Relaxed structures: Ir3Ga on amorphous HfO2

The learned potential PET-MAD made the oxide and the electrode by melting and quenching. DFT then relaxed the atoms toward forces of 0.1 eV/Å.

A periodic stack of oxide and electrode (Ga20Hf42Ir59O84), relaxed in r2SCAN:
205
Lattice="10.5 0 0 0 10.5 0 0 0 26.3544" pbc="T T T"
Hf 1.371 1.215 0.147
Hf 6.192 3.721 0.267
O 7.84 5.037 0.447
Hf 8.015 0.875 0.491
Hf 0.234 8.338 0.544
O 9.813 1.912 0.835
O 1.542 9.877 0.989
O 9.326 9.739 1.155
O 6.684 2.171 1.541
O 10.157 4.543 1.46
O 1.779 7.43 1.499
O 4.259 9.551 1.639
O 2.421 4.962 1.658
O 7.313 7.258 1.713
O 6.9 10.083 1.674
O 1.607 2.02 2.034
O 5.767 4.52 2.045
O 9.87 7.192 2.188
Hf 8.395 5.542 2.422
Hf 8.358 8.72 2.634
Hf 10.171 2.894 2.729
Hf 2.658 8.878 2.671
Hf 1.188 5.93 2.835
O 4.418 1.426 2.896
O 8.182 3.605 3.135
Hf 5.599 10.323 3.217
Hf 6.081 3.062 3.376
Hf 2.647 1.942 3.738
O 1.773 10.303 3.732
O 9.673 1.299 3.781
O 1.389 3.675 3.948
O 9.972 5.211 3.87
O 2.374 7.168 3.985
O 4.243 9.042 4.087
O 6.96 9.075 4.082
O 7.709 6.303 4.218
O 9.512 8.939 4.335
O 6.645 1.274 4.384
O 4.225 3.152 4.577
Hf 0.135 0.031 4.939
O 6.795 3.802 5.423
O 1.479 1.6 5.468
Hf 8.765 5.244 5.492
Hf 4.141 7.502 5.459
O 4.649 5.664 5.588
O 9.384 3.168 5.936
Hf 7.805 8.688 5.875
Hf 1.028 3.55 6.007
Hf 7.522 1.958 6.115
O 8.488 0.102 6.246
O 0.461 5.503 6.204
Hf 4.722 3.864 6.356
O 9.036 7.155 6.387
O 5.86 8.205 6.353
O 0.531 9.427 6.663
O 2.748 7.651 6.841
O 2.782 3.615 6.933
Hf 0.712 7.39 6.931
O 5.707 1.968 7.07
Ir 9.445 3.083 8.107
Ir 8.107 10.009 8.444
Ga 5.611 0.572 8.477
Ir 6.002 8.374 8.51
Ga 0.175 9.893 8.496
Ga 7.676 4.873 8.552
Ir 8.713 7.254 8.551
Ga 3.462 7.48 8.726
Ga 1.447 3.131 8.824
Ir 5.333 5.742 8.93
Ga 10.413 5.206 9.177
Ir 0.78 7.537 9.533
Ga 3.997 3.58 9.63
Ir 7.678 1.668 9.745
Ir 2.356 5.396 9.942
Ir 10.312 1.333 10.041
Ir 4.047 9.633 10.053
Ir 2.624 1.469 10.169
Ir 6.361 3.718 10.363
Ir 9.02 3.72 10.698
Ga 6.639 7.173 10.685
Ir 9.374 9.122 10.663
Ir 1.501 9.748 10.735
Ir 6.733 9.767 10.705
Ir 5.198 1.445 10.913
Ir 9.147 6.551 10.995
Ir 1.081 3.302 11.364
Ir 2.942 7.559 11.356
Ir 4.611 5.32 11.571
Ir 8.416 1.302 12.124
Ir 7.387 5.202 12.241
Ir 0.529 7.681 12.28
Ga 3.196 0.197 12.395
Ir 3.394 2.811 12.426
Ir 4.956 8.759 12.475
Ir 2.151 5.332 12.597
Ir 10.043 4.863 12.808
Ir 6.028 3.074 12.877
Ga 8.053 9.29 12.902
Ir 10.447 10.148 12.965
Ir 6.157 0.459 13.37
Ir 10.363 2.332 13.427
Ga 5.744 6.594 13.482
Ir 3.175 7.391 14.004
Ir 4.201 4.593 14.155
Ga 8.569 6.434 14.176
Ir 2.039 1.253 14.335
Ir 8.018 2.353 14.465
Ir 0.655 6.465 14.565
Ga 1.772 3.84 14.664
Ir 6.379 8.695 14.726
Ir 4.002 9.902 14.682
Ir 4.51 2.072 14.839
Ir 1.431 9.03 14.799
Ir 6.858 4.673 14.91
Ir 9.28 8.627 15.104
Ir 9.795 4.134 15.363
Ir 10.36 0.587 15.523
Ir 7.703 0.158 15.723
Ir 4.904 6.584 15.9
Ir 7.42 6.963 16.423
Ir 6.45 2.577 16.496
Ir 2.317 6.742 16.459
Ir 3.316 4.261 16.649
Ir 2.204 0.034 16.808
Ir 5.105 0.402 16.904
Ir 1.116 2.508 16.851
Ir 9.963 6.602 16.916
Ga 3.856 8.647 16.971
Ir 8.17 4.594 17.285
Ga 5.596 4.747 17.394
Ga 0.992 4.846 17.533
Ga 0.965 8.467 17.733
Ir 8.757 8.908 17.684
Ga 3.466 2.038 17.859
Ga 6.258 8.795 17.875
Ir 10.412 0.395 18.098
Ir 7.578 0.819 18.075
Ga 9.429 2.673 18.179
O 6.635 4.884 19.009
Hf 7.906 6.571 19.399
O 6.105 7.595 19.605
O 1.646 8.4 19.713
O 3.251 1.63 19.898
O 8.765 8.442 19.902
Hf 2.092 10.381 19.966
O 9.268 3.353 20.106
O 7.037 1.484 20.176
Hf 8.452 10.441 20.35
O 10.494 10.421 20.283
Hf 7.192 3.549 20.439
O 10.031 6.254 20.382
O 4.118 9.747 20.684
O 2.272 4.898 20.934
Hf 0.052 8.119 20.929
O 5.214 3.066 20.998
Hf 0.211 4.447 21.032
Hf 5.311 0.878 21.248
O 7.544 5.611 21.226
O 6.786 9.589 21.249
Hf 5.174 8.138 21.333
Hf 3.186 3.076 21.412
O 1.119 2.567 21.63
O 1.589 10.187 22.031
O 8.818 0.687 22.366
O 7.728 3.446 22.366
O 3.787 1.501 22.618
O 5.25 6.27 22.552
O 1.021 7.438 22.634
O 3.374 7.778 22.575
O 9.359 8.6 22.59
Hf 0.217 1.228 22.849
O 0.445 5.14 22.845
Hf 2.446 5.858 22.788
O 6.292 0.887 22.972
Hf 6.944 5.236 23.216
O 5.634 8.826 23.179
O 3.226 3.939 23.294
Hf 7.59 9.424 23.298
Hf 1.985 9.093 23.67
Hf 7.692 2.061 23.846
O 7.652 7.325 23.834
Hf 9.89 6.837 24.035
O 9.782 2.519 24.063
O 6.07 3.462 24.166
O 8.685 5.127 24.343
Hf 4.748 7.374 24.329
Hf 4.34 2.389 24.435
O 1.02 0.373 24.492
O 3.064 6.234 24.725
O 8.092 0.099 24.919
O 3.557 9.065 24.914
O 0.76 8.232 24.957
O 5.891 5.819 25.131
O 0.496 5.599 25.464
O 5.773 1.245 25.583
O 3.269 1.124 25.774
O 7.921 2.74 25.767
O 1.268 3.169 25.787
Hf 9.753 3.939 25.767
O 9.143 7.529 25.845
O 5.884 8.434 25.789
O 4.153 3.723 25.999
Hf 2.385 4.801 26.104
Hf 7.288 6.949 26.075
Hf 4.714 10.121 26.17

A periodic stack of oxide and electrode (Ga20Hf42Ir59O84), relaxed in r2SCAN:
205
Lattice="10.5 0 0 0 10.5 0 0 0 26.9604" pbc="T T T"
O 9.655 0.438 0.134
O 6.151 5.128 0.053
O 6.812 1.23 0.174
Hf 2.663 2.134 0.244
O 3.884 3.847 0.259
O 1.433 6.106 0.421
O 8.261 3.623 0.626
Hf 5.32 0.024 0.689
Hf 5.677 7.167 0.674
Hf 6.166 3.074 0.78
O 1.229 8.707 0.895
O 4.102 8.831 0.954
O 6.76 8.979 1.034
O 3.852 6.405 1.162
O 9.314 8.451 1.265
Hf 10.192 3.608 1.44
O 9.676 5.556 1.407
O 1.897 0.801 1.532
O 4.556 1.839 1.585
O 7.268 6.468 1.837
Hf 0.013 10.244 1.761
O 1.836 3.401 1.968
Hf 0.328 7.108 2.036
O 5.455 4.421 2.337
Hf 3.491 4.727 2.252
O 10.179 1.868 2.445
O 6.932 2.464 2.724
Hf 7.714 8.426 2.789
O 8.622 10.345 2.79
O 5.5 10.354 2.767
O 2.134 7.772 3.058
Hf 3.852 9.041 3.174
O 5.514 7.868 3.305
Hf 1.909 1.726 3.45
Hf 7.084 4.753 3.506
O 0.903 5.593 3.584
O 9.435 7.547 3.599
Hf 8.527 1.601 3.744
Hf 5.192 1.651 3.746
O 3.561 3.04 3.844
O 8.97 3.837 3.753
O 0.795 10.383 3.772
O 3.441 0.423 3.973
O 3.656 5.54 4.135
O 7.213 6.343 4.641
O 7.468 8.876 4.776
O 6.815 1.121 4.902
O 0.874 2.596 4.888
O 5.944 3.848 4.872
Hf 2.198 6.862 4.886
Hf 0.119 4.414 4.981
O 3.672 8.228 5.081
Hf 5.676 7.61 5.43
O 9.236 0.83 5.484
Hf 4.176 4.129 5.633
Hf 8.977 7.404 5.631
O 0.652 7.993 5.571
Hf 0.413 10.037 5.711
O 1.825 5.107 6.135
O 9.568 5.605 6.133
O 4.279 2.103 6.164
Hf 7.546 10.264 6.232
O 5.462 9.661 6.326
O 4.777 6 6.503
O 2.054 0.115 6.566
O 9.277 9.186 6.719
O 7.201 7.63 6.849
Hf 3.971 0.345 7.013
Ga 1.202 5.385 8.006
Ir 7.712 3.05 8.407
Ga 4.615 5.964 8.462
Ga 7.021 7.303 8.62
Ga 7.251 0.774 8.941
Ga 9.716 2.048 9.245
Ir 5.081 3.212 9.171
Ir 9.52 4.733 9.2
Ir 2.41 7.295 9.194
Ir 2.656 9.715 9.502
Ir 6.905 5.095 9.594
Ga 0.165 8.728 9.633
Ir 4.831 0.603 9.656
Ir 2.911 4.538 9.669
Ga 2.768 1.961 9.827
Ir 4.792 8.241 9.886
Ir 7.217 9.184 10.149
Ir 8.886 7.128 10.355
Ir 0.758 0.609 10.598
Ir 0.827 3.36 10.652
Ir 0.738 6.006 10.661
Ir 6.814 2.318 11.082
Ir 8.8 0.471 11.225
Ir 5.183 4.481 11.421
Ir 3.311 6.407 11.479
Ga 6.451 6.955 11.561
Ga 8.594 5.035 11.708
Ga 5.906 10.421 11.846
Ir 3.062 0.268 11.991
Ga 1.968 8.468 12.076
Ir 9.21 2.758 12.439
Ir 8.298 8.815 12.513
Ga 4.692 2.276 12.57
Ir 4.536 8.485 12.581
Ir 10.25 7.183 12.798
Ir 1.359 2.076 12.914
Ir 0.444 4.647 12.917
Ir 0.165 10.032 12.938
Ir 3.079 4.254 13.017
Ir 6.894 3.812 13.335
Ir 7.438 1.082 13.48
Ir 5.035 6.018 13.531
Ir 7.773 6.359 13.765
Ir 2.236 6.573 13.975
Ir 4.803 0.197 14.133
Ga 6.393 8.64 14.366
Ir 2.119 0.131 14.683
Ga 10.243 1.521 14.67
Ir 3.349 2.378 14.823
Ga 0.766 8.521 14.88
Ir 8.897 4.011 14.957
Ir 3.593 8.558 15.014
Ir 8.752 9.532 15.001
Ir 10.456 6.071 15.167
Ir 1.145 3.712 15.273
Ir 5.877 2.363 15.355
Ir 3.643 4.875 15.545
Ir 6.376 5.123 15.61
Ir 8.193 1.38 15.951
Ir 7.428 7.551 16.415
Ir 4.878 7.06 16.501
Ir 4.124 0.43 16.63
Ir 2.135 6.887 16.713
Ir 0.012 0.097 16.849
Ir 1.869 1.798 16.903
Ir 9.943 8.014 16.894
Ir 8.922 5.454 17.12
Ir 9.995 2.998 17.279
Ir 7.374 3.394 17.279
Ga 2.179 9.377 17.281
Ir 4.159 2.989 17.391
Ga 5.661 9.19 17.428
Ir 8.063 9.825 17.572
Ir 1.853 4.241 17.718
Ga 6.17 1.245 17.917
Ir 4.006 5.436 18.134
Ir 6.499 5.702 18.181
Ga 0.383 6.124 18.421
Ga 8.972 1.349 18.786
Hf 1.043 2.719 19.828
O 6.742 5.037 20.091
O 2.36 1.379 20.207
O 10.173 6.4 20.15
O 9.753 1.931 20.579
O 7.26 8.24 20.579
Hf 8.047 6.519 20.686
O 5.29 0.013 20.879
O 1.472 4.145 21.167
O 4.393 3.098 21.521
Hf 3.76 1.043 21.568
Hf 6.08 4.263 21.824
O 8.78 10.054 21.828
Hf 0.778 6.092 21.854
Hf 6.66 9.565 21.951
O 7.866 3.525 22.293
O 2.78 6.185 22.317
Hf 8.949 1.506 22.434
O 6.78 6.102 22.351
O 9.278 6.31 22.455
O 2.871 9.891 22.611
O 0.909 7.984 22.705
Hf 2.895 3.978 22.789
O 7.056 1.014 22.857
O 5.078 8.23 23.027
O 2.471 2.043 23.05
Hf 9.764 9.007 23.35
O 4.814 4.719 23.43
Hf 3.007 7.987 23.36
O 0.658 4.864 23.514
O 7.702 8.518 23.55
O 10.454 0.436 23.592
O 4.732 0.936 23.605
Hf 8.885 4.738 23.709
O 9.448 2.81 24.104
Hf 6.413 7.159 24.17
Hf 2.966 0.468 24.413
O 7.269 5.285 24.755
Hf 6.306 1.098 24.862
O 2.826 4.041 24.911
O 8.296 0.54 25.03
O 2.175 6.761 25
O 2.912 9.067 25.15
O 9.728 8.727 25.276
Hf 10.14 1.438 25.391
Hf 4.779 4.655 25.461
Hf 1.18 5.131 25.536
O 9.669 5.401 25.543
O 5.913 2.997 25.555
O 4.852 6.808 25.613
O 1.605 1.185 25.705
O 6.129 9.757 25.694
O 4.063 0.972 26.191
O 7.386 7.408 26.155
Hf 8.206 9.417 26.378
O 0.55 3.227 26.626
Hf 2.628 7.752 26.798
Hf 8.162 5.622 26.886

A periodic stack of oxide and electrode (Ga20Hf42Ir59O84), relaxed in r2SCAN:
205
Lattice="10.5 0 0 0 10.5 0 0 0 26.0895" pbc="T T T"
Hf 0.683 3.644 0.02
O 6.995 9.101 0.009
Hf 1.172 0.196 0.214
O 7.898 1.181 0.265
Hf 6.941 3.499 0.333
O 9.044 7.312 0.281
Hf 4.404 5.765 0.521
O 6.67 5.464 0.625
O 2.79 7.345 0.631
O 5.411 1.619 0.943
Hf 0.588 7.125 0.916
Hf 3.639 2.813 1.014
Hf 7.23 7.391 1.215
O 1.794 3.149 1.744
O 9.893 3.457 1.701
O 5.196 7.292 1.673
Hf 3.92 8.863 1.801
O 2.337 10.162 1.774
Hf 9.018 1.614 1.895
O 0.091 0.429 2.021
O 4.247 4.507 2.058
O 7.25 2.974 2.284
O 0.523 5.757 2.456
O 0.127 8.228 2.699
O 7.728 0.399 2.937
O 3.994 2.204 3.003
O 7.333 8.24 2.975
Hf 5.895 1.4 3.063
O 4.855 10.035 3.072
O 7.815 5.729 3.19
Hf 0.662 3.76 3.407
O 2.927 8.254 3.545
Hf 1.087 9.819 3.477
O 9.262 2.404 3.879
Hf 9.94 6.715 4.045
Hf 4.19 3.923 4.151
Hf 7.92 3.946 4.217
O 2.324 4.802 4.187
O 6.065 2.965 4.522
O 4.77 5.893 4.466
Hf 6.655 6.774 4.543
O 9.83 4.772 4.624
Hf 7.842 9.607 4.559
O 9.937 10.266 4.615
Hf 2.771 6.731 4.789
O 6.094 0.436 4.886
O 1.079 2.287 4.866
O 2.41 10.427 4.976
O 8.549 7.721 5.101
Hf 4.373 9.62 5.134
O 0.919 7.167 5.219
O 6.121 8.521 5.348
Hf 9.712 1.519 5.696
O 7.179 5.23 5.714
O 3.607 3.101 5.842
O 3.726 7.814 6.192
O 8.104 0.315 6.297
Hf 2.507 1.596 6.301
O 8.114 2.859 6.288
O 4.347 0.531 6.554
Hf 6.423 1.457 6.64
O 0.517 1.369 7.2
Ga 7.383 4.43 7.451
Ga 4.242 6.777 7.78
Ga 7.391 7.713 8.68
Ga 10.216 7.781 8.767
Ir 5.586 2.905 8.932
Ir 3.191 4.67 9.04
Ga 0.618 1.339 9.058
Ga 0.823 5.421 9.063
Ir 8.792 5.707 9.097
Ga 3.252 10.011 9.128
Ir 6.117 10.421 9.052
Ir 3.047 2.134 9.19
Ir 2.313 7.53 9.157
Ir 5.929 5.556 9.252
Ir 8.713 9.725 9.374
Ga 7.676 1.684 9.691
Ir 5.109 8.133 9.678
Ir 0.806 9.582 10.173
Ir 0.924 3.364 10.556
Ir 8.574 3.705 10.797
Ir 4.698 1.083 10.864
Ir 3.77 6.205 11.088
Ir 9.698 1.207 11.168
Ga 6.962 9.172 11.201
Ir 6.033 3.914 11.445
Ir 7.57 6.175 11.352
Ga 1.517 7.356 11.444
Ir 2.076 1.005 11.456
Ir 3.372 3.555 11.496
Ir 9.396 8.232 11.49
Ir 3.57 9.109 11.491
Ir 10.191 5.602 11.576
Ir 5.487 7.498 12.513
Ga 7.618 2.243 12.69
Ir 10.129 3.204 12.841
Ga 0.273 10.056 12.883
Ir 5.397 10.145 13.125
Ir 4.857 2.32 13.196
Ir 1.776 4.951 13.175
Ir 8.152 10.206 13.156
Ir 4.494 5.066 13.322
Ga 7.006 4.969 13.608
Ir 3.01 7.27 13.639
Ir 0.392 7.375 13.633
Ir 2.217 2.377 13.653
Ir 8.065 7.385 13.674
Ir 2.688 10.204 13.697
Ga 9.567 5.471 14.334
Ir 9.718 1.229 14.626
Ir 6.765 1.244 14.815
Ir 5.697 6.735 15.009
Ir 8.268 3.485 15.138
Ir 9.584 9.037 15.176
Ir 6.819 9.147 15.157
Ir 4.149 1.108 15.329
Ir 0.499 3.635 15.283
Ir 5.486 3.523 15.494
Ir 1.619 8.668 15.498
Ir 4.177 8.917 15.54
Ga 1.529 1.131 15.805
Ir 2.956 3.469 16.115
Ir 8.063 7.221 16.481
Ga 4.162 5.523 16.819
Ir 8.214 0.076 16.92
Ir 6.811 5.115 17.046
Ir 9.553 5.128 16.955
Ir 9.626 2.232 17.146
Ir 1.611 5.568 17.073
Ir 0.029 7.585 17.233
Ir 5.666 10.439 17.183
Ir 6.942 2.318 17.294
Ir 0.215 10.256 17.375
Ir 5.578 7.541 17.463
Ir 2.946 10.366 17.48
Ir 2.888 7.777 17.56
Ga 4.355 2.158 17.686
Ga 1.096 3.339 17.983
Ga 7.511 8.738 18.377
Ga 8.401 3.834 18.762
O 2.561 10.143 19.599
O 4.209 2.223 19.65
Hf 5.782 5.884 19.692
O 2.715 7.578 19.72
O 4.004 5.112 19.766
Hf 2.12 5.58 19.815
O 1.53 3.36 19.858
Hf 0.925 8.705 19.867
Hf 6.2 1.819 20.003
O 6.743 3.912 19.959
O 8.045 8.47 20.119
Hf 2.509 1.5 20.341
O 0.186 6.831 20.333
O 9.343 3.941 20.444
O 7.986 1.196 20.644
O 5.765 10.255 20.738
O 5.17 7.353 21.026
Hf 3.996 9.034 21.103
O 7.287 6.006 21.249
Hf 7.6 9.954 21.429
Hf 9.066 7.116 21.523
O 10.02 9.087 21.527
O 2.017 8.865 21.743
O 3.527 0.575 21.819
Hf 7.744 3.979 21.799
O 1.658 5.105 21.792
O 6.101 2.656 21.949
Hf 0.282 3.556 21.899
O 1.283 1.779 22.006
O 9.344 5.266 22.644
O 7.522 8.284 22.636
O 9.067 2.645 22.779
O 4.413 5.315 22.934
Hf 5.86 6.746 23.027
O 4.574 8.616 23.082
O 3.273 3.243 23.262
Hf 0.716 8.862 23.302
Hf 2.788 1.352 23.545
O 6.851 4.759 23.514
Hf 5.265 3.356 23.61
O 9.754 7.483 23.616
Hf 2.464 5.135 23.684
O 7.364 0.038 23.815
O 0.85 3.788 23.944
O 2.013 7.202 23.893
O 9.812 10.23 24.095
O 4.671 1.257 24.175
O 2.149 10.03 24.313
Hf 8.78 1.602 24.442
Hf 8.276 8.773 24.538
Hf 8.914 5.66 24.623
O 7.34 6.929 24.576
O 6.798 2.364 24.665
Hf 3.475 8.335 24.732
O 4.768 6.817 24.899
O 8.761 3.788 25.423
Hf 6.008 0.433 25.46
O 2.423 1.796 25.684
O 5.002 3.844 25.712
O 0.2 5.601 25.707
O 10.35 1.717 25.804
O 2.671 4.658 25.788
O 0.65 8.833 25.887
O 4.389 9.639 26.038

A periodic stack of oxide and electrode (Ga20Hf42Ir59O84), relaxed in r2SCAN:
205
Lattice="10.5 0 0 0 10.5 0 0 0 26.5614" pbc="T T T"
Hf 5.938 1.496 0.031
Hf 3.46 8.925 0.032
Hf 8.717 9.071 0.342
Hf 5.821 6.5 0.397
O 4.889 10.367 0.555
O 2.146 0.007 0.65
O 10.114 7.563 0.791
O 1.65 4.95 1.003
O 7.082 8.202 1.064
O 7.369 0.479 1.204
O 5.356 2.887 1.297
O 7.271 5.283 1.411
O 2.175 7.657 1.359
O 4.162 5.457 1.47
O 4.649 7.969 1.519
O 9.731 4.467 1.589
O 0.251 1.838 1.8
O 2.815 2.771 1.794
O 9.771 9.746 1.988
Hf 5.867 9.588 2.298
Hf 2.687 0.767 2.509
Hf 0.942 3.707 2.47
Hf 8.843 1.043 2.635
Hf 0.407 8.067 2.684
Hf 4.465 3.743 2.831
O 7.918 2.787 2.907
O 4.485 0.407 2.979
Hf 3.687 6.943 3.063
Hf 8.376 4.723 3.16
O 9.402 6.694 3.349
O 1.788 9.593 3.28
O 7.445 10.163 3.578
O 5.19 5.492 3.678
O 1.698 6.737 3.699
O 2.538 4.311 3.786
O 4.975 8.478 3.891
O 10.113 3.814 4.099
O 2.078 1.437 4.352
O 9.687 0.85 4.543
O 4.803 2.861 4.543
O 10.295 8.685 4.708
O 7.694 5.516 4.949
Hf 1.095 10.188 5.121
O 3.664 6.844 5.256
Hf 9.078 7.046 5.297
Hf 1.999 5.535 5.405
Hf 7.886 10.335 5.48
Hf 3.161 2.68 5.698
Hf 5.479 5.415 5.668
Hf 10.053 2.59 5.946
Hf 4.614 8.696 5.921
O 5.945 10.343 6.045
O 1.331 3.617 6.069
O 0.123 6.114 6.113
O 7.942 1.683 6.235
O 3.666 4.601 6.246
O 2.578 9.256 6.158
O 6.023 7.23 6.283
O 8.245 8.59 6.367
O 0.708 1.033 6.651
O 6.256 3.885 6.809
O 4.115 1.724 7.081
Hf 6.107 1.853 7.205
Ga 10.2 5.404 7.893
Ga 6.925 7.871 7.956
Ga 2.294 8.358 7.978
Ga 7.337 4.49 8.274
Ga 0.662 1.365 8.582
Ir 9.431 3.186 8.558
Ir 4.634 8.235 8.862
Ir 3.199 6.038 8.986
Ga 9.29 8.819 9.066
Ir 8.447 6.534 9.326
Ir 1.358 4.08 9.363
Ir 0.715 7.079 9.419
Ir 6.341 10.219 9.393
Ga 3.462 10.359 9.376
Ir 8.927 0.675 9.634
Ir 7.066 2.327 9.68
Ir 3.873 3.712 9.702
Ir 5.805 5.884 9.718
Ir 1.014 9.683 9.911
Ir 2.229 1.699 10.519
Ir 4.89 1.5 10.603
Ir 8.039 4.394 10.917
Ir 2.833 7.783 10.953
Ir 10.28 2.631 11.079
Ir 10.451 5.314 11.148
Ga 5.199 8.751 11.295
Ir 2.589 5.173 11.443
Ga 5.59 3.934 11.452
Ir 7.615 9.478 11.463
Ir 9.76 7.944 11.566
Ir 7.324 6.805 11.796
Ir 9.883 0.197 11.909
Ir 4.811 6.3 12.157
Ir 3.586 0.212 12.434
Ir 1.382 9.306 12.523
Ir 3.362 2.927 12.561
Ir 5.968 1.993 13.039
Ga 8.753 2.997 12.962
Ir 1.206 6.783 12.993
Ir 1.275 1.373 13.173
Ir 9.221 5.928 13.332
Ir 0.79 4.062 13.36
Ir 3.58 8.207 13.447
Ir 6.939 4.615 13.463
Ir 8.04 0.504 13.571
Ir 5.863 9.709 13.617
Ir 8.193 8.326 13.943
Ir 3.132 5.259 14.104
Ga 5.887 7.089 14.224
Ir 10.257 9.977 14.531
Ga 4.461 1.029 14.76
Ir 5.045 3.688 14.894
Ir 2.299 9.954 14.868
Ga 10.261 2.302 14.995
Ir 2.502 2.913 15.015
Ir 7.453 2.485 15.208
Ir 10.312 7.265 15.248
Ir 7.814 6.181 15.62
Ir 2.412 7.31 15.566
Ir 0.988 4.974 15.884
Ir 4.601 8.862 15.862
Ir 6.923 10.393 15.979
Ir 4.875 6.089 16.32
Ir 8.931 8.865 16.686
Ir 9.091 3.885 16.753
Ir 3.182 0.898 16.884
Ir 9.188 1.033 16.911
Ir 5.603 1.879 17.025
Ga 6.503 4.259 16.994
Ga 6.598 7.947 16.97
Ir 1.091 2.333 17.166
Ir 3.588 3.584 17.217
Ir 0.857 10.221 17.167
Ga 9.405 6.166 17.535
Ga 2.648 5.794 17.713
Ir 0.871 7.543 17.702
Ga 3.09 8.916 17.764
Ga 7.306 0.96 18.458
Ga 9.808 2.724 18.76
Hf 3.33 1.818 19.384
O 3.188 8.894 19.729
Hf 1.154 9.624 19.818
O 0.52 7.73 19.877
O 4.676 0.509 20.198
O 1.631 1.316 20.208
O 7.381 0.742 20.282
O 6.794 8.435 20.366
O 4.249 3.171 20.529
O 9.888 10.306 20.534
O 9.815 2.722 20.599
O 6.88 3.393 20.706
O 8.72 5.573 20.653
Hf 4.857 9.07 20.838
O 5.095 6.482 20.875
O 1.935 5.406 21.224
Hf 3.842 4.971 21.28
Hf 7.075 6.662 21.348
Hf 5.854 1.794 21.426
Hf 0.238 6.477 21.425
Hf 8.197 9.699 21.418
Hf 8.455 3.821 21.738
Hf 0.284 1.333 21.879
O 1.526 10.15 21.978
O 8.881 7.704 22.053
O 6.228 10.179 22.23
O 4.009 8.69 22.617
O 4.338 1.53 22.718
O 9.03 0.282 22.917
O 7.3 5.21 22.901
O 0.979 7.571 22.87
O 1.64 2.608 23.018
O 4.521 4.513 23.034
O 9.999 5.211 22.968
O 9.611 2.68 23.142
O 6.987 2.553 23.155
O 6.704 7.682 23.22
Hf 2.121 9.03 23.504
Hf 8.586 6.727 23.998
Hf 5.606 9.235 24.023
Hf 3.101 1.554 24.145
Hf 0.573 3.916 24.233
Hf 6.011 4.191 24.254
Hf 8.397 1.498 24.421
O 1.326 0.306 24.527
O 3.752 10.086 24.719
O 6.714 0.29 24.929
O 2.066 5.115 25.09
O 8.81 8.272 25.089
O 4.524 2.551 25.309
O 7.299 5.729 25.389
O 2.072 8.02 25.359
O 9.919 5.587 25.458
O 9.878 2.894 25.614
O 5.084 7.944 25.577
O 1.948 2.628 25.671
O 7.293 2.97 25.728
O 4.899 5.093 25.717
O 9.368 0.359 25.931
Hf 0.681 1.139 26.311
Hf 1.109 6.554 26.402
Hf 3.285 4.09 26.463
Hf 8.559 4.458 26.527
